Relaxed structures from a DFT study of interstitial H near the interface of Si3N4 on Si(001)

They can include metastable forms and reference structures, such as a clean host or a free molecule. Learned potentials proposed many of the starting structures, and made any amorphous part.

A periodic cell (H19N72Si163, charge +1), relaxed in r2SCAN:
254
Lattice="11.5491 0 0 0 11.5491 0 0.5542 0.4135 28.1478" pbc="T T T"
N 6.86 3.528 0.027
N 11.401 5.027 0.089
Si 6.566 8.948 0.051
N 6.558 10.637 0.122
H 0.11 5.988 0.276
N 4.039 3.935 0.468
N 4.159 0.217 0.573
Si 9.717 0.457 0.799
Si 9.925 4.554 0.981
Si 9.722 8.465 0.975
Si 2.48 3.46 1.149
Si 5.643 3.797 1.217
Si 2.551 11.517 1.24
Si 2.814 7.724 1.325
Si 5.648 11.413 1.415
Si 5.21 7.831 1.546
Si 9.968 2.367 2.219
Si 2.124 5.664 2.342
Si 9.769 6.388 2.375
Si 5.886 5.807 2.509
Si 9.631 10.205 2.483
Si 5.993 1.916 2.578
Si 2.162 9.636 2.576
Si 2.267 1.804 2.706
Si 5.716 9.676 2.93
Si 8.036 2.162 3.724
Si 0.183 6.056 3.699
Si 0.2 2.148 3.789
Si 7.873 6.051 3.771
Si 0.098 9.884 3.767
Si 3.965 5.772 3.886
Si 7.825 9.849 3.952
Si 4.145 1.93 4.055
Si 3.838 9.734 4.219
Si 0.18 4.11 5.108
Si 7.927 4.08 5.114
Si 0.164 7.927 5.139
Si 0.162 0.224 5.194
Si 7.891 0.271 5.224
Si 7.851 7.887 5.24
Si 4.044 3.928 5.299
Si 3.947 7.7 5.316
Si 4.002 0.122 5.492
Si 9.825 4.061 6.514
Si 9.807 7.861 6.55
Si 9.805 0.181 6.599
Si 2.059 4.033 6.56
Si 6.017 4.033 6.557
Si 2.018 7.848 6.61
Si 5.927 7.84 6.596
Si 2.009 0.204 6.687
Si 6.01 0.187 6.682
Si 9.806 2.154 7.912
Si 9.808 5.952 7.932
Si 9.801 9.77 7.947
Si 5.972 2.149 7.975
Si 2.034 2.156 7.982
Si 2.05 5.934 7.955
Si 5.964 5.934 7.954
Si 2.063 9.768 7.971
Si 5.968 9.757 7.97
Si 4.003 2.158 9.289
Si 7.903 2.154 9.312
Si 11.68 2.154 9.343
Si 11.706 5.934 9.332
Si 4.004 5.959 9.28
Si 7.883 5.952 9.306
Si 7.879 9.742 9.335
Si 11.711 9.748 9.346
Si 4.015 9.777 9.3
Si 4.012 0.188 10.588
Si 7.885 0.187 10.596
Si 11.708 0.179 10.618
Si 3.994 4.074 10.674
Si 7.874 4.071 10.708
Si 11.707 4.064 10.736
Si 4.01 7.849 10.691
Si 7.867 7.822 10.733
Si 11.72 7.82 10.739
Si 2.097 0.21 11.946
Si 5.944 0.228 11.915
Si 5.909 4.089 12.036
Si 9.791 11.677 11.959
Si 2.104 4.082 12.086
Si 9.788 4.073 12.085
Si 2.113 7.836 12.11
Si 5.912 7.835 12.093
Si 9.791 7.786 12.101
Si 2.138 2.106 13.342
Si 5.883 2.131 13.306
Si 9.797 2.062 13.261
Si 9.784 9.762 13.344
Si 2.067 9.86 13.317
Si 5.974 9.875 13.269
Si 2.131 5.935 13.586
Si 5.883 5.919 13.551
Si 9.789 5.92 13.585
Si 7.85 2.018 14.529
Si 11.721 2.028 14.582
Si 4.04 10.04 14.557
Si 7.856 9.744 14.673
Si 11.7 9.795 14.698
Si 4.022 2.199 14.773
Si 7.804 5.844 14.921
Si 11.754 5.913 14.97
Si 4.018 5.929 15.095
Si 7.852 11.718 15.928
Si 4.112 8.239 15.961
Si 11.635 11.735 16.014
Si 4.02 0.294 16.117
Si 7.868 3.74 16.076
Si 11.714 3.788 16.095
Si 7.755 7.87 16.139
Si 11.786 7.976 16.214
Si 4 3.798 16.562
H 9.609 9.795 17.151
Si 9.685 0.674 17.296
Si 9.796 3.148 17.282
Si 9.713 8.305 17.318
Si 2.286 8.745 17.308
Si 1.995 0.262 17.374
Si 6.03 11.704 17.388
Si 5.897 8.544 17.463
Si 6.178 3.214 17.642
Si 1.812 3.31 17.724
H 2.699 6.527 17.812
N 6.058 10.136 18.192
N 2.106 10.249 18.227
N 6.284 1.549 18.455
N 1.637 1.644 18.48
N 2.73 7.316 18.471
N 5.665 7.38 18.747
H 6.402 6.678 18.79
N 9.812 3.994 18.871
N 6.655 4.335 18.945
N 1.35 4.548 18.936
H 11.546 7.15 18.91
H 6.796 10.099 18.907
N 4.024 5.095 19.447
Si 9.944 11.147 19.415
Si 4.259 6.8 19.491
N 11.146 9.866 19.462
Si 1.302 7.292 19.57
Si 9.813 8.707 19.625
Si 8.234 4.062 19.672
Si 11.333 4.244 19.755
Si 1.26 10.148 19.772
Si 0.801 1.363 20.051
N 8.759 10.076 20.134
N 10.693 0.861 20.237
Si 6.427 1.673 20.217
Si 5.387 4.279 20.194
Si 2.471 4.873 20.291
H 10.068 1.639 20.423
N 1.755 8.71 20.435
N 7.834 2.613 20.609
N 0.531 2.93 20.649
N 5.111 2.69 20.697
N 1.758 6.327 20.84
N 1.616 11.518 20.794
H 4.037 10.303 20.855
N 9.296 7.75 20.987
H 6.156 8.683 21.015
N 8.401 5.04 21.087
N 4.176 7.17 21.204
N 10.962 5.064 21.263
N 6.003 0.551 21.503
Si 2.6 7.731 21.532
H 6.548 5.762 21.623
Si 8.362 9.212 21.616
N 5.788 5.095 21.662
Si 9.601 6.143 21.687
N 6.636 9.212 21.74
N 3.108 4.362 21.822
N 4.003 10.387 21.873
Si 11.264 3.481 22.043
Si 8.316 3.575 21.993
Si 4.899 1.784 22.16
Si 4.3 5.677 22.238
Si 2.67 11.463 22.234
Si 5.715 10.564 22.3
N 3.181 1.567 22.358
N 9.801 2.764 22.373
H 11.591 8.844 22.594
Si 2.517 3.091 22.849
H 11.029 11.581 22.801
N 11.313 7.977 23.043
N 2.405 8.1 23.102
N 0.833 3.033 23.214
N 8.976 9.529 23.239
N 9.307 6.405 23.42
N 8.007 3.797 23.701
N 5.451 2.027 23.814
Si 9.826 8.072 23.844
N 2.109 10.836 23.805
N 10.903 11.514 23.811
N 8.233 0.935 23.852
Si 9.119 2.403 23.902
N 4.226 5.944 23.925
Si 1.111 7.429 23.932
N 6.064 10.815 24.004
N 1.37 5.786 24.078
H 4.446 7.915 24.236
Si 9.239 11.074 24.185
Si 2.679 9.249 24.327
Si 6.6 0.874 24.447
N 3.094 3.524 24.38
H 0.607 5.276 24.517
Si 8.4 5.314 24.483
N 4.313 8.818 24.682
Si 11.995 2.74 24.842
Si 2.83 5.197 24.755
Si 0.809 11.538 24.777
N 7.053 6.293 24.883
Si 5.506 5.634 25.029
N 10.29 2.506 25.069
Si 4.478 2.788 25.076
N 1.415 8.43 25.324
Si 5.57 9.76 25.291
N 1.306 1.483 25.53
N 10.107 8.39 25.561
N 5.245 4.133 25.795
N 11.956 4.086 25.895
N 8.819 10.832 25.858
N 9.119 4.873 26.012
N 11.901 10.708 26.147
N 6.584 1.002 26.186
N 3.933 1.723 26.314
Si 10.316 3.717 26.252
N 6.991 8.835 26.278
Si 11.674 9.031 26.27
Si 6.78 7.073 26.446
Si 8.827 9.22 26.361
N 2.818 5.339 26.489
N 4.751 10.572 26.516
N 5.202 6.515 26.57
Si 2.315 1.713 26.943
Si 5.044 0.624 27.003
H 4.053 10.025 27.004
Si 8.009 11.935 27.035
Si 4.447 5.061 27.077
Si 1.42 4.573 27.162
H 10.281 3.245 27.633
Si 8.588 5.076 27.684
N 7.803 6.58 27.686
Si 12.004 11.074 27.828
N 9.042 1.329 27.897
N 2.063 3.179 27.935
H 2.99 8.323 28.041
N 11.61 9.243 28.032
N 2.043 11.88 27.994
H 7.753 2.974 28.121
H 8.393 7.308 28.079
N 8.847 8.999 28.068

A periodic cell (H19N72Si163, net moment 1 μB), relaxed in r2SCAN:
254
Lattice="11.5491 0 0 0 11.5491 0 0.5542 0.4135 28.1478" pbc="T T T"
N 6.864 3.53 0.028
Si 6.567 8.949 0.043
N 11.404 5.027 0.095
N 6.561 10.638 0.123
H 0.11 5.99 0.277
N 4.04 3.931 0.469
N 4.159 0.223 0.573
Si 9.716 0.456 0.801
Si 9.924 4.555 0.978
Si 9.72 8.468 0.972
Si 2.481 3.457 1.146
Si 5.644 3.794 1.214
Si 2.55 11.516 1.235
Si 2.813 7.716 1.321
Si 5.647 11.411 1.412
Si 5.21 7.827 1.538
Si 9.966 2.366 2.219
Si 2.123 5.656 2.343
Si 9.767 6.385 2.376
Si 5.884 5.803 2.507
Si 9.629 10.201 2.485
Si 5.992 1.911 2.576
Si 2.16 9.628 2.568
Si 2.264 1.799 2.703
Si 5.713 9.669 2.925
Si 8.035 2.152 3.724
Si 0.181 6.045 3.7
Si 0.198 2.138 3.789
Si 7.871 6.04 3.771
Si 0.097 9.872 3.764
Si 3.964 5.76 3.886
Si 7.821 9.836 3.95
Si 4.143 1.92 4.052
Si 3.834 9.72 4.213
Si 0.177 4.097 5.111
Si 7.924 4.067 5.116
Si 0.162 7.914 5.141
Si 0.16 0.21 5.191
Si 7.888 0.257 5.221
Si 7.847 7.875 5.24
Si 4.042 3.914 5.3
Si 3.943 7.687 5.315
Si 3.996 0.107 5.484
Si 9.822 4.043 6.517
Si 9.802 0.163 6.596
Si 2.057 4.015 6.563
Si 6.014 4.014 6.56
Si 2.015 7.831 6.612
Si 5.923 7.822 6.596
Si 9.803 7.845 6.551
Si 2.007 0.186 6.684
Si 6.002 0.166 6.672
Si 9.803 2.131 7.914
Si 9.804 5.934 7.934
Si 9.797 9.754 7.949
Si 2.031 2.133 7.983
Si 5.965 2.12 7.97
Si 2.047 5.916 7.957
Si 5.959 5.915 7.956
Si 5.961 9.741 7.967
Si 2.059 9.752 7.972
Si 4.001 2.129 9.291
Si 7.895 2.117 9.306
Si 11.678 2.126 9.346
Si 4.001 5.937 9.284
Si 7.877 5.929 9.309
Si 11.703 5.913 9.334
Si 7.871 9.723 9.332
Si 11.708 9.728 9.348
Si 4.011 9.757 9.302
Si 4.011 0.162 10.597
Si 7.888 0.158 10.608
Si 11.71 11.701 10.63
Si 3.989 4.045 10.672
Si 7.854 4.032 10.693
Si 11.703 4.037 10.733
Si 4.005 7.829 10.694
Si 7.854 7.807 10.73
Si 11.716 7.8 10.74
Si 5.945 0.203 11.924
Si 2.098 0.178 11.963
Si 5.9 4.067 12.04
Si 9.798 11.632 11.978
Si 9.767 4.018 12.056
Si 2.102 4.05 12.084
Si 2.109 7.811 12.112
Si 5.905 7.814 12.1
Si 9.778 7.765 12.089
Si 9.802 2.024 13.268
Si 5.877 2.11 13.312
Si 2.075 9.826 13.34
Si 5.979 9.853 13.283
Si 2.138 2.079 13.353
Si 9.812 9.714 13.378
Si 9.736 5.871 13.519
Si 2.118 5.905 13.575
Si 5.855 5.899 13.56
Si 7.848 1.999 14.528
Si 11.724 1.981 14.599
Si 4.05 10.012 14.58
Si 7.867 9.716 14.685
Si 4.021 2.187 14.789
Si 11.735 9.723 14.75
Si 7.789 5.827 14.912
Si 11.683 5.86 14.861
Si 3.994 5.916 15.115
Si 7.852 11.701 15.926
Si 4.13 8.213 15.981
Si 11.647 11.685 16.038
Si 4.015 0.28 16.129
Si 7.865 3.726 16.072
Si 11.708 3.778 16.071
Si 7.775 7.845 16.155
Si 11.851 7.786 16.325
Si 3.991 3.805 16.57
H 9.701 9.736 17.075
H 0.854 6.643 17.203
Si 9.685 0.667 17.285
Si 9.8 3.146 17.278
Si 9.753 8.253 17.318
Si 1.998 0.265 17.414
Si 2.421 8.75 17.444
Si 6.033 11.696 17.391
Si 5.919 8.521 17.474
Si 6.173 3.217 17.641
Si 1.804 3.335 17.726
N 6.077 10.127 18.184
N 2.145 10.295 18.305
N 6.284 1.549 18.455
N 1.627 1.668 18.483
N 2.796 7.495 18.594
H 6.381 6.647 18.792
N 5.676 7.38 18.761
N 9.815 4.002 18.865
N 6.656 4.339 18.938
N 1.346 4.549 18.941
H 6.807 10.092 18.907
H 11.549 7.271 19.027
N 4.028 5.121 19.442
Si 4.196 6.855 19.433
Si 9.935 11.164 19.407
N 11.147 9.908 19.453
Si 1.363 7.382 19.576
Si 9.845 8.719 19.619
Si 8.236 4.074 19.664
Si 11.339 4.267 19.754
Si 1.254 10.178 19.826
Si 0.786 1.39 20.054
N 8.761 10.083 20.124
N 10.673 0.891 20.219
Si 6.426 1.692 20.214
Si 5.378 4.31 20.186
Si 2.48 4.916 20.268
H 10.05 1.672 20.392
N 7.835 2.627 20.608
N 1.657 8.772 20.595
N 5.114 2.712 20.696
N 0.514 2.947 20.655
N 1.768 6.359 20.831
N 1.592 11.568 20.83
H 4.009 10.269 20.877
N 9.309 7.77 20.99
H 6.139 8.67 21.042
N 8.404 5.056 21.078
N 4.183 7.186 21.207
N 10.963 5.084 21.266
N 6.004 0.571 21.505
H 6.53 5.798 21.605
Si 2.607 7.745 21.553
Si 8.361 9.223 21.6
N 5.795 5.104 21.668
Si 9.604 6.16 21.68
N 6.634 9.229 21.736
N 3.101 4.387 21.815
N 3.998 10.408 21.89
Si 11.259 3.503 22.043
Si 8.309 3.597 21.988
Si 4.899 1.806 22.156
Si 4.302 5.709 22.221
Si 2.665 11.488 22.244
Si 5.713 10.581 22.293
N 3.186 1.587 22.37
N 9.795 2.788 22.375
H 11.612 8.77 22.492
Si 2.516 3.118 22.837
H 11.038 11.57 22.801
N 11.323 7.979 23.058
N 2.431 8.08 23.139
N 0.831 3.05 23.214
N 8.976 9.544 23.232
N 9.298 6.422 23.416
N 8 3.813 23.701
N 5.454 2.041 23.816
Si 9.829 8.089 23.831
N 2.11 10.844 23.817
N 10.902 11.526 23.81
N 8.233 0.948 23.855
Si 9.115 2.419 23.896
N 4.231 5.948 23.925
Si 1.117 7.436 23.945
N 6.064 10.828 24.003
N 1.366 5.792 24.098
H 4.45 7.927 24.245
Si 9.238 11.084 24.178
Si 2.683 9.253 24.335
Si 6.599 0.887 24.444
N 3.09 3.534 24.378
H 0.604 5.278 24.53
Si 8.399 5.33 24.476
N 4.317 8.825 24.702
Si 11.994 2.748 24.837
Si 2.834 5.207 24.751
Si 0.806 11.543 24.778
N 7.051 6.302 24.888
Si 5.505 5.638 25.025
N 10.286 2.515 25.066
Si 4.475 2.798 25.069
N 1.417 8.438 25.342
Si 5.573 9.774 25.289
N 1.3 1.489 25.532
N 10.106 8.398 25.557
N 5.248 4.137 25.797
N 11.953 4.087 25.902
N 8.817 10.839 25.854
N 9.12 4.885 26.009
N 11.889 10.718 26.15
N 6.586 1.012 26.189
Si 10.313 3.724 26.248
N 3.932 1.731 26.313
N 6.993 8.841 26.282
Si 11.67 9.039 26.268
Si 6.778 7.076 26.447
Si 8.828 9.226 26.355
N 2.821 5.339 26.492
N 4.76 10.582 26.522
N 5.203 6.517 26.577
Si 2.312 1.717 26.938
Si 5.044 0.636 27
H 4.052 10.037 26.996
Si 8.009 11.938 27.031
Si 4.449 5.061 27.076
Si 1.422 4.576 27.161
H 10.265 3.253 27.629
Si 8.588 5.082 27.679
N 7.801 6.584 27.691
Si 12.002 11.078 27.828
N 9.041 1.328 27.901
N 2.061 3.18 27.938
H 2.985 8.309 28.038
N 11.61 9.249 28.034
N 2.043 11.883 27.992
H 7.758 2.976 28.119
H 8.397 7.311 28.075
N 8.849 9.003 28.065

A periodic cell (H19N72Si163, net moment 1 μB), relaxed in r2SCAN:
254
Lattice="11.5491 0 0 0 11.5491 0 0.5542 0.4135 28.1478" pbc="T T T"
N 6.855 3.538 0.019
N 11.393 5.034 0.084
Si 6.563 8.957 0.058
N 6.551 10.645 0.118
H 0.121 5.985 0.295
N 4.037 3.935 0.468
N 4.155 0.226 0.57
Si 9.711 0.464 0.805
Si 9.919 4.562 0.983
Si 9.716 8.473 0.98
Si 2.477 3.466 1.152
Si 5.642 3.803 1.218
Si 2.546 11.524 1.239
Si 2.811 7.731 1.323
Si 5.643 11.421 1.415
Si 5.205 7.834 1.545
Si 9.964 2.376 2.22
Si 2.123 5.671 2.343
Si 9.765 6.396 2.376
Si 5.885 5.811 2.51
Si 9.628 10.213 2.485
Si 5.99 1.923 2.578
Si 2.159 9.641 2.573
Si 2.261 1.808 2.705
Si 5.714 9.681 2.926
Si 8.032 2.168 3.723
Si 0.181 6.059 3.7
Si 0.197 2.152 3.789
Si 7.87 6.055 3.772
Si 0.097 9.888 3.766
Si 3.963 5.776 3.886
Si 7.821 9.854 3.95
Si 4.141 1.936 4.052
Si 3.836 9.736 4.216
Si 0.18 4.113 5.109
Si 7.927 4.083 5.117
Si 0.164 7.93 5.141
Si 0.161 0.227 5.194
Si 7.889 0.276 5.222
Si 7.849 7.892 5.24
Si 4.042 3.932 5.3
Si 3.944 7.703 5.318
Si 4.001 0.125 5.487
Si 9.827 4.062 6.515
Si 9.806 7.863 6.549
Si 9.803 0.184 6.595
Si 2.059 4.034 6.563
Si 6.016 4.037 6.559
Si 2.016 7.848 6.613
Si 5.926 7.842 6.597
Si 2.01 0.203 6.684
Si 6.007 0.191 6.679
Si 9.81 2.152 7.91
Si 9.809 5.953 7.93
Si 9.798 9.775 7.939
Si 2.039 2.154 7.981
Si 5.973 2.151 7.975
Si 2.051 5.934 7.958
Si 5.964 5.935 7.955
Si 2.062 9.771 7.97
Si 5.965 9.761 7.967
Si 4.006 2.155 9.292
Si 7.909 2.152 9.309
Si 11.685 2.151 9.344
Si 11.706 5.937 9.332
Si 4.005 5.958 9.283
Si 7.885 5.952 9.306
Si 7.879 9.742 9.328
Si 4.013 9.776 9.3
Si 11.705 9.751 9.34
Si 4.014 0.185 10.592
Si 7.89 0.183 10.594
Si 11.711 0.176 10.623
Si 3.998 4.071 10.677
Si 7.88 4.068 10.707
Si 11.712 4.064 10.734
Si 4.009 7.849 10.694
Si 7.867 7.824 10.731
Si 11.717 7.828 10.734
Si 5.951 0.216 11.911
Si 2.1 0.2 11.952
Si 5.916 4.087 12.032
Si 9.794 11.673 11.962
Si 2.106 4.086 12.084
Si 9.795 4.076 12.083
Si 2.106 7.84 12.103
Si 5.915 7.831 12.088
Si 9.791 7.789 12.097
Si 2.131 2.105 13.335
Si 5.891 2.124 13.293
Si 9.803 2.063 13.258
Si 9.795 9.759 13.35
Si 2.076 9.853 13.329
Si 5.98 9.865 13.27
Si 5.884 5.916 13.543
Si 2.125 5.945 13.576
Si 9.799 5.924 13.581
Si 7.854 2.021 14.524
Si 11.722 2.022 14.589
Si 4.053 10.011 14.571
Si 7.862 9.738 14.674
Si 11.711 9.782 14.713
Si 4.023 2.147 14.753
Si 7.808 5.851 14.913
Si 11.757 5.936 14.98
Si 4.015 5.936 15.078
Si 7.851 11.719 15.917
Si 4.122 8.211 15.977
Si 11.641 11.726 16.021
Si 4.011 0.269 16.126
Si 7.866 3.751 16.066
Si 11.708 3.801 16.081
Si 7.773 7.866 16.148
Si 11.84 7.982 16.247
Si 4.002 3.776 16.482
H 9.606 9.8 17.158
Si 9.679 0.68 17.282
Si 9.794 3.145 17.266
Si 9.74 8.309 17.308
Si 2.355 8.695 17.389
Si 6.031 11.701 17.376
Si 1.993 11.789 17.393
Si 5.915 8.542 17.457
Si 6.177 3.197 17.621
Si 1.79 3.298 17.706
N 6.078 10.141 18.183
N 2.118 10.254 18.272
N 6.285 1.545 18.458
N 1.632 1.647 18.484
H 3.925 4.838 18.451
N 2.782 7.451 18.57
N 5.659 7.427 18.786
N 9.805 3.994 18.864
N 6.642 4.333 18.939
N 1.345 4.54 18.93
H 11.587 7.187 18.894
H 6.831 10.108 18.882
H 6.436 6.804 18.981
N 4.013 5.131 19.436
Si 9.932 11.171 19.4
Si 4.184 6.945 19.457
Si 1.348 7.353 19.543
N 11.134 9.903 19.451
Si 9.822 8.726 19.612
Si 8.231 4.067 19.659
Si 11.32 4.252 19.743
Si 1.245 10.164 19.794
Si 0.795 1.377 20.049
N 8.753 10.091 20.128
N 10.681 0.888 20.225
Si 6.425 1.673 20.21
Si 5.433 4.279 20.217
Si 2.382 4.893 20.319
H 10.058 1.671 20.392
N 7.824 2.626 20.609
N 1.629 8.746 20.559
N 5.11 2.704 20.703
N 0.532 2.948 20.654
N 1.716 6.351 20.835
N 1.597 11.546 20.814
H 4.019 10.3 20.86
N 9.298 7.768 20.984
H 6.175 8.751 20.951
N 8.389 5.053 21.076
N 4.126 7.162 21.204
N 10.946 5.069 21.257
N 5.996 0.561 21.502
N 5.767 5.143 21.648
H 6.524 5.814 21.608
Si 2.548 7.742 21.555
Si 8.363 9.229 21.604
Si 9.593 6.16 21.678
N 6.633 9.224 21.729
N 3.103 4.386 21.807
N 3.995 10.399 21.877
Si 11.257 3.495 22.041
Si 8.316 3.588 21.986
Si 4.895 1.788 22.164
Si 4.277 5.714 22.24
Si 2.658 11.473 22.236
Si 5.709 10.57 22.297
N 3.179 1.579 22.361
N 9.796 2.774 22.37
H 11.599 8.789 22.526
Si 2.514 3.105 22.842
H 11.031 11.57 22.798
N 11.314 7.975 23.061
N 2.414 8.082 23.138
N 0.831 3.053 23.213
N 8.971 9.54 23.234
N 9.291 6.418 23.413
N 7.999 3.809 23.692
N 8.229 0.944 23.849
N 5.45 2.034 23.814
Si 9.82 8.085 23.839
N 2.105 10.839 23.811
N 10.899 11.523 23.808
Si 9.112 2.412 23.896
N 4.222 5.95 23.929
Si 1.105 7.435 23.957
N 6.061 10.821 24.001
N 1.363 5.79 24.093
H 4.444 7.924 24.243
Si 9.236 11.082 24.181
Si 2.676 9.253 24.341
Si 6.597 0.88 24.446
N 3.095 3.535 24.37
H 0.603 5.273 24.529
Si 8.394 5.325 24.478
N 4.312 8.825 24.693
Si 11.99 2.747 24.839
Si 2.826 5.204 24.761
Si 0.803 11.543 24.778
N 7.045 6.301 24.882
Si 5.502 5.64 25.033
N 10.284 2.516 25.062
Si 4.475 2.794 25.074
N 1.411 8.438 25.346
Si 5.571 9.768 25.293
N 1.303 1.49 25.524
N 10.098 8.399 25.559
N 5.242 4.138 25.795
N 11.951 4.088 25.898
N 8.811 10.839 25.852
N 9.114 4.881 26.005
N 11.888 10.72 26.149
N 6.581 1.012 26.184
Si 10.309 3.723 26.249
N 3.929 1.729 26.309
N 6.986 8.842 26.273
Si 11.663 9.043 26.277
Si 6.775 7.082 26.445
Si 8.818 9.228 26.36
N 2.816 5.341 26.492
N 4.747 10.583 26.513
N 5.199 6.519 26.573
Si 2.31 1.718 26.942
Si 5.041 0.634 27.003
H 4.059 10.033 27.01
Si 8.005 11.942 27.034
Si 4.445 5.063 27.081
Si 1.415 4.576 27.165
H 10.265 3.248 27.628
Si 8.587 5.084 27.681
N 7.804 6.589 27.679
Si 11.997 11.085 27.832
N 9.042 1.333 27.892
N 2.06 3.183 27.933
H 2.987 8.33 28.038
N 11.602 9.254 28.034
N 2.04 11.886 27.989
H 7.748 2.983 28.115
H 8.389 7.317 28.079
N 8.842 9.009 28.067
